Relaxed structures: Pnma NiSi(011) on P42/mnm GeO2(101)

2 cells of NiSi(011) on 3 of GeO2(101), with [100] along [10-1]; the film is strained by +2.9% and +1.8% in the plane and −1.8% along its normal. The learned potential PET-MAD placed the film on the substrate, for up to three pairs of terminations. DFT then relaxed up to 6 Å on each side of the interface, with the rest of the substrate held and the rest of the film rigid, and the same atoms of each slab alone.

The interface (48 Ge, 40 Ni, 96 O and 40 Si atoms), relaxed in r2SCAN+rVV10:
224
Lattice="0 5.2558 0 -13.1987 0 0 0 0 46.08" pbc="T T F"
O -12.468 1.678 6.643
O -8.069 1.678 6.643
O -3.669 1.678 6.643
O -11.733 4.305 6.644
O -7.333 4.305 6.644
O -2.934 4.305 6.644
Ge -12.819 0.202 7.516
Ge -8.42 0.202 7.516
Ge -4.02 0.202 7.516
Ge -11.384 2.829 7.515
Ge -6.985 2.829 7.515
Ge -2.585 2.829 7.515
O -10.222 1.628 8.199
O -5.823 1.628 8.199
O -1.423 1.628 8.199
O -9.58 4.257 8.204
O -5.18 4.257 8.204
O -0.781 4.257 8.204
O -12.277 0.387 9.24
O -7.878 0.387 9.24
O -3.478 0.387 9.24
O -11.921 3.014 9.24
O -7.521 3.014 9.24
O -3.121 3.014 9.24
Ge -10.955 1.548 9.928
Ge -6.556 1.548 9.928
Ge -2.156 1.548 9.928
Ge -8.843 4.176 9.93
Ge -4.444 4.176 9.93
Ge -0.044 4.176 9.93
O -10.119 0.058 10.678
O -5.72 0.058 10.678
O -1.32 0.058 10.678
O -9.679 2.686 10.679
O -5.28 2.686 10.679
O -0.88 2.686 10.679
O -11.851 1.473 11.598
O -7.451 1.473 11.598
O -3.052 1.473 11.598
O -12.346 4.1 11.598
O -7.947 4.1 11.598
O -3.547 4.1 11.598
Ge -8.799 2.609 12.339
Ge -4.4 2.609 12.339
Ge 0 2.609 12.339
Ge -10.999 5.237 12.339
Ge -6.599 5.237 12.339
Ge -2.2 5.237 12.339
O -9.655 1.106 13.074
O -5.255 1.106 13.074
O -0.856 1.106 13.074
O -10.143 3.734 13.074
O -5.744 3.734 13.074
O -1.344 3.734 13.074
O -12.343 2.539 14.01
O -7.943 2.539 14.01
O -3.544 2.539 14.01
O -11.855 5.167 14.01
O -7.455 5.167 14.01
O -3.055 5.167 14.01
Ge -8.799 1.036 14.746
Ge -4.4 1.036 14.746
Ge 0 1.036 14.746
Ge -10.999 3.664 14.746
Ge -6.599 3.664 14.746
Ge -2.2 3.664 14.746
O -10.143 2.161 15.481
O -5.744 2.161 15.481
O -1.344 2.161 15.481
O -9.655 4.789 15.481
O -5.255 4.789 15.481
O -0.856 4.789 15.481
O -12.343 0.966 16.417
O -7.943 0.966 16.417
O -3.544 0.966 16.417
O -11.855 3.594 16.417
O -7.455 3.594 16.417
O -3.055 3.594 16.417
Ge -10.999 2.091 17.152
Ge -6.599 2.091 17.152
Ge -2.2 2.091 17.152
Ge -8.799 4.719 17.152
Ge -4.4 4.719 17.152
Ge 0 4.719 17.152
O -10.143 0.588 17.888
O -5.744 0.588 17.888
O -1.344 0.588 17.888
O -9.655 3.216 17.888
O -5.255 3.216 17.888
O -0.856 3.216 17.888
O -11.855 2.021 18.824
O -7.455 2.021 18.824
O -3.055 2.021 18.824
O -12.343 4.649 18.824
O -7.943 4.649 18.824
O -3.544 4.649 18.824
Ge -10.999 0.518 19.559
Ge -6.599 0.518 19.559
Ge -2.2 0.518 19.559
Ge -8.799 3.146 19.559
Ge -4.4 3.146 19.559
Ge 0 3.146 19.559
O -9.655 1.648 20.304
O -5.275 1.66 20.29
O -0.865 1.651 20.31
O -10.152 4.259 20.282
O -5.748 4.275 20.3
O -1.319 4.293 20.292
O -11.867 0.429 21.221
O -3.084 0.445 21.201
O -7.459 0.453 21.229
O -12.341 3.058 21.231
O -7.953 3.078 21.238
O -3.533 3.091 21.226
Ge -4.441 1.616 21.938
Ge -11.018 4.162 21.947
Ge -13.175 1.544 21.993
Ge -8.818 1.591 21.995
Ge -6.628 4.189 21.956
Ge -2.126 4.282 21.957
O -9.689 0.052 22.637
O -5.326 0.111 22.716
O -5.791 2.699 22.728
O -1.272 2.784 22.718
O -0.85 0.122 22.765
O -10.131 2.725 22.76
O -3.523 1.46 23.499
O -3.023 4.144 23.602
O -11.847 4.191 23.621
O -7.973 1.436 23.665
O -12.336 1.583 23.68
O -7.481 4.151 23.656
Ge -2.279 2.512 24.189
Ge -4.422 5.049 24.254
Ge -8.917 5.162 24.269
Ge -6.64 2.731 24.505
Ge -11.022 2.76 24.506
Ge -12.993 0.107 24.619
O -10.149 1.049 25.085
O -1.425 1.165 25.091
O -5.213 3.738 25.093
O -9.556 3.778 25.24
O -4.597 0.966 25.557
O -1.915 3.328 25.759
Si -1.064 2.021 26.582
Si -10.637 1.255 26.695
Si -7.321 2.088 26.796
Si -4.202 1.354 27.082
Ni -12.697 0.351 27.24
Ni -12.122 2.885 27.334
Ni -9.367 3.083 27.344
Ni -2.853 3.057 27.691
Ni -6.194 0.416 27.801
Ni -8.776 0.53 27.813
Ni -2.22 0.507 27.993
Ni -5.537 2.951 28.033
Si -10.8 4.635 28.283
Si -7.531 3.994 28.395
Si -0.767 3.995 28.4
Si -4.188 4.684 28.525
Si -12.292 1.404 29.28
Si -8.995 2.115 29.431
Si -2.284 2.113 29.594
Si -5.632 1.386 29.684
Ni -7.636 0.388 30.236
Ni -0.963 0.368 30.225
Ni -10.949 3.057 30.179
Ni -4.287 3.111 30.288
Ni -10.357 0.434 30.377
Ni -7.051 3.043 30.482
Ni -0.374 3.013 30.524
Ni -3.673 0.444 30.553
Si -9.02 4.01 31.237
Si -12.261 4.734 31.239
Si -2.331 4.008 31.296
Si -5.684 4.708 31.295
Si -7.217 1.365 32.241
Si -0.618 1.365 32.241
Si -10.515 2.1 32.241
Si -3.916 2.1 32.241
Ni -9.201 0.387 32.978
Ni -2.602 0.387 32.978
Ni -12.494 3.073 32.974
Ni -5.895 3.073 32.974
Ni -11.914 0.454 33.332
Ni -5.315 0.454 33.332
Ni -8.619 3.02 33.335
Ni -2.02 3.02 33.335
Si -10.601 3.996 34.069
Si -4.001 3.996 34.069
Si -7.297 4.729 34.068
Si -0.698 4.729 34.068
Si -8.842 1.38 35.023
Si -2.243 1.38 35.023
Si -12.144 2.091 35.023
Si -5.545 2.091 35.023
Ni -10.801 0.411 35.781
Ni -4.202 0.411 35.781
Ni -7.501 3.061 35.783
Ni -0.902 3.061 35.783
Ni -6.911 0.469 36.093
Ni -0.312 0.469 36.093
Ni -10.213 2.999 36.093
Ni -3.613 2.999 36.093
Si -12.175 4.011 36.745
Si -5.576 4.011 36.745
Si -8.877 4.715 36.742
Si -2.278 4.715 36.742
Si -10.25 1.4 37.87
Si -3.651 1.4 37.87
Si -6.952 2.07 37.871
Si -0.352 2.07 37.871
Ni -12.207 0.344 38.443
Ni -5.608 0.344 38.443
Ni -8.907 3.127 38.44
Ni -2.307 3.127 38.44
Ni -8.265 0.402 38.689
Ni -1.666 0.402 38.689
Ni -11.566 3.066 38.691
Ni -4.967 3.066 38.691
Si -6.94 3.976 39.371
Si -0.341 3.976 39.371
Si -10.24 4.75 39.367
Si -3.641 4.75 39.367

The strained slab of Pnma NiSi(011) alone (40 Ni and 40 Si atoms), relaxed in r2SCAN+rVV10:
80
Lattice="0 5.2558 0 -13.1987 0 0 0 0 25.6" pbc="T T F"
Si -10.914 1.363 6.487
Si -4.315 1.363 6.487
Si -7.615 2.123 6.487
Si -1.016 2.123 6.487
Ni -12.884 0.454 7.256
Ni -6.285 0.454 7.256
Ni -9.584 3.032 7.257
Ni -2.985 3.032 7.257
Ni -8.934 0.503 7.514
Ni -2.334 0.503 7.514
Ni -12.233 2.983 7.514
Ni -5.634 2.983 7.514
Si -7.596 4.022 8.051
Si -0.997 4.022 8.051
Si -10.896 4.719 8.052
Si -4.296 4.719 8.052
Si -12.262 1.393 9.181
Si -5.662 1.393 9.181
Si -8.962 2.093 9.182
Si -2.363 2.093 9.182
Ni -7.634 0.383 9.868
Ni -1.034 0.383 9.868
Ni -10.934 3.103 9.868
Ni -4.334 3.103 9.868
Ni -10.335 0.446 10.158
Ni -3.736 0.446 10.158
Ni -7.035 3.04 10.158
Ni -0.436 3.04 10.158
Si -8.997 4.012 10.918
Si -2.398 4.012 10.918
Si -12.297 4.73 10.918
Si -5.697 4.73 10.918
Si -7.239 1.376 11.887
Si -0.64 1.376 11.887
Si -10.537 2.111 11.888
Si -3.937 2.111 11.888
Ni -9.223 0.397 12.624
Ni -2.623 0.397 12.624
Ni -12.516 3.083 12.621
Ni -5.917 3.083 12.621
Ni -11.936 0.464 12.979
Ni -5.337 0.464 12.979
Ni -8.64 3.03 12.982
Ni -2.041 3.03 12.982
Si -10.622 4.006 13.716
Si -4.023 4.006 13.716
Si -7.319 4.739 13.714
Si -0.719 4.739 13.714
Si -8.864 1.39 14.669
Si -2.264 1.39 14.669
Si -12.166 2.101 14.669
Si -5.566 2.101 14.669
Ni -10.823 0.421 15.428
Ni -4.223 0.421 15.428
Ni -7.523 3.071 15.43
Ni -0.924 3.071 15.43
Ni -6.933 0.479 15.739
Ni -0.334 0.479 15.739
Ni -10.234 3.009 15.739
Ni -3.635 3.009 15.739
Si -12.197 4.021 16.391
Si -5.597 4.021 16.391
Si -8.899 4.725 16.389
Si -2.3 4.725 16.389
Si -10.272 1.41 17.517
Si -3.673 1.41 17.517
Si -6.973 2.08 17.518
Si -0.374 2.08 17.518
Ni -12.229 0.355 18.089
Ni -5.63 0.355 18.089
Ni -8.928 3.137 18.087
Ni -2.329 3.137 18.087
Ni -8.287 0.413 18.336
Ni -1.687 0.413 18.336
Ni -11.588 3.077 18.338
Ni -4.988 3.077 18.338
Si -6.962 3.986 19.018
Si -0.362 3.986 19.018
Si -10.262 4.76 19.014
Si -3.663 4.76 19.014
